Relaxed point defects in SiS2 (P-3m1)

Each is one defect in a periodic cell, named by the atoms that it adds and removes. Nearby atoms may have rearranged, and its site needn't be the most stable one. Unless it was free, the lattice is the bulk crystal's, which may come from another functional.

N in place of one S atom (NS35Si18, charge +1), loosely relaxed in HSE06:
54
Lattice="9.8436 0 0 4.9218 8.5248 0 0 0 11.7876" pbc="T T T"
Si 4.972 2.828 0.013
Si 13.135 5.732 0.013
Si 11.417 8.486 0.002
Si 3.304 0.028 0.081
Si 8.163 2.931 0.058
Si 6.583 5.693 0.055
Si 9.876 5.687 0.081
Si 4.985 8.436 0.071
S 6.564 1.895 1.3
S 3.27 1.965 1.332
S 11.539 4.69 1.327
S 4.946 4.75 1.284
S 13.125 7.572 1.301
S 8.249 4.703 1.401
S 6.564 7.632 1.406
S 9.855 7.582 1.376
S 1.658 0.964 4.626
S 4.938 0.961 4.621
S 8.227 0.962 4.623
S 3.303 3.803 4.627
S 6.583 3.803 4.627
S 9.866 3.796 4.625
S 4.944 6.642 4.627
S 8.222 6.642 4.623
S 11.503 6.64 4.621
Si 0.016 0.008 5.92
Si 3.296 0.007 5.917
Si 6.575 0.006 5.909
Si 1.656 2.85 5.921
Si 4.937 2.85 5.916
Si 8.219 2.851 5.919
Si 3.296 5.691 5.916
Si 6.58 5.692 5.92
Si 9.858 5.692 5.916
S 3.291 1.897 7.209
S 6.569 1.895 7.205
S 9.85 1.896 7.215
S 4.935 4.741 7.212
S 8.216 4.74 7.213
S 11.493 4.739 7.21
S 6.574 7.583 7.212
S 9.853 7.581 7.208
S 13.131 7.579 7.205
S 7.946 0.805 10.367
S 3.415 3.868 10.411
S 4.863 0.928 10.518
S 6.635 3.78 10.502
S 11.436 6.587 10.52
S 4.945 6.705 10.502
S 1.69 0.974 10.62
S 9.888 3.813 10.618
S 8.198 6.628 10.591
N 8.989 1.391 11.578
Si 1.883 2.98 11.64

N in place of one S atom (NS35Si18, atomic moments summing to 0.7 μB), loosely relaxed in HSE06:
54
Lattice="9.8436 0 0 4.9218 8.5248 0 0 0 11.7876" pbc="T T T"
Si 3.287 0.007 0.034
Si 6.566 0.003 0.034
Si 11.416 2.802 0.013
Si 4.93 2.857 0.043
Si 3.297 5.684 0.041
Si 6.561 5.683 0.029
Si 9.851 5.684 0.035
N 9.85 1.899 0.637
S 3.231 1.883 1.328
S 6.624 1.88 1.323
S 4.927 4.74 1.346
S 8.239 4.695 1.309
S 11.45 4.698 1.326
S 6.545 7.631 1.307
S 9.844 7.577 1.33
S 13.144 7.639 1.319
S 1.647 0.959 4.61
S 4.933 0.957 4.609
S 8.217 0.959 4.61
S 3.291 3.798 4.612
S 6.574 3.798 4.612
S 9.854 3.793 4.61
S 4.933 6.641 4.614
S 8.214 6.639 4.612
S 11.496 6.64 4.61
Si 0.005 0.007 5.906
Si 3.287 0.005 5.902
Si 6.568 0.005 5.902
Si 1.645 2.846 5.906
Si 4.927 2.847 5.904
Si 8.21 2.846 5.907
Si 3.287 5.687 5.906
Si 6.567 5.687 5.906
Si 9.849 5.687 5.903
S 3.281 1.894 7.197
S 6.562 1.894 7.197
S 9.844 1.895 7.203
S 4.922 4.736 7.2
S 8.204 4.736 7.199
S 11.484 4.736 7.199
S 6.563 7.579 7.198
S 9.844 7.578 7.196
S 13.124 7.578 7.198
S 1.685 0.945 10.462
S 8.177 0.935 10.459
S 4.93 0.961 10.543
S 6.577 3.79 10.545
S 9.86 3.829 10.463
S 4.93 6.646 10.544
S 8.213 6.637 10.535
S 11.498 6.633 10.542
S 3.291 3.796 10.553
Si 9.845 0.1 11.781
Si 8.287 2.794 11.786

N in place of one S atom (NS35Si18, charge -1), relaxed in HSE06:
54
Lattice="9.8436 0 0 4.9218 8.5248 0 0 0 11.7876" pbc="T T T"
Si 3.279 0.012 0.016
Si 6.571 0.008 0.024
Si 9.846 0.205 0.016
Si 8.38 2.741 0.018
Si 11.304 2.736 0.026
Si 4.928 2.859 0.04
Si 3.299 5.684 0.037
Si 6.56 5.686 0.029
Si 9.851 5.677 0.015
N 9.84 1.891 0.689
S 3.23 1.884 1.311
S 6.61 1.878 1.315
S 8.242 4.701 1.296
S 11.449 4.696 1.305
S 6.552 7.632 1.298
S 9.84 7.575 1.31
S 13.134 7.63 1.311
S 4.928 4.741 1.355
S 1.646 0.958 4.597
S 4.931 0.955 4.597
S 8.216 0.957 4.597
S 3.29 3.796 4.598
S 6.573 3.795 4.601
S 9.853 3.791 4.599
S 4.931 6.64 4.6
S 8.212 6.638 4.602
S 11.495 6.638 4.598
Si 0.004 0.005 5.894
Si 3.284 0.005 5.891
Si 6.568 0.004 5.889
Si 1.645 2.844 5.894
Si 4.925 2.846 5.892
Si 8.208 2.843 5.894
Si 3.286 5.684 5.892
Si 6.564 5.685 5.894
Si 9.849 5.684 5.891
S 3.281 1.894 7.186
S 6.559 1.894 7.184
S 9.842 1.893 7.191
S 4.92 4.734 7.189
S 8.201 4.735 7.185
S 11.484 4.735 7.186
S 6.561 7.576 7.185
S 9.842 7.576 7.183
S 13.123 7.575 7.184
S 1.715 0.931 10.431
S 8.152 0.923 10.441
S 9.863 3.862 10.432
S 4.932 0.954 10.534
S 8.21 6.637 10.528
S 11.493 6.64 10.533
S 3.288 3.795 10.566
S 6.59 3.783 10.565
S 4.928 6.669 10.562
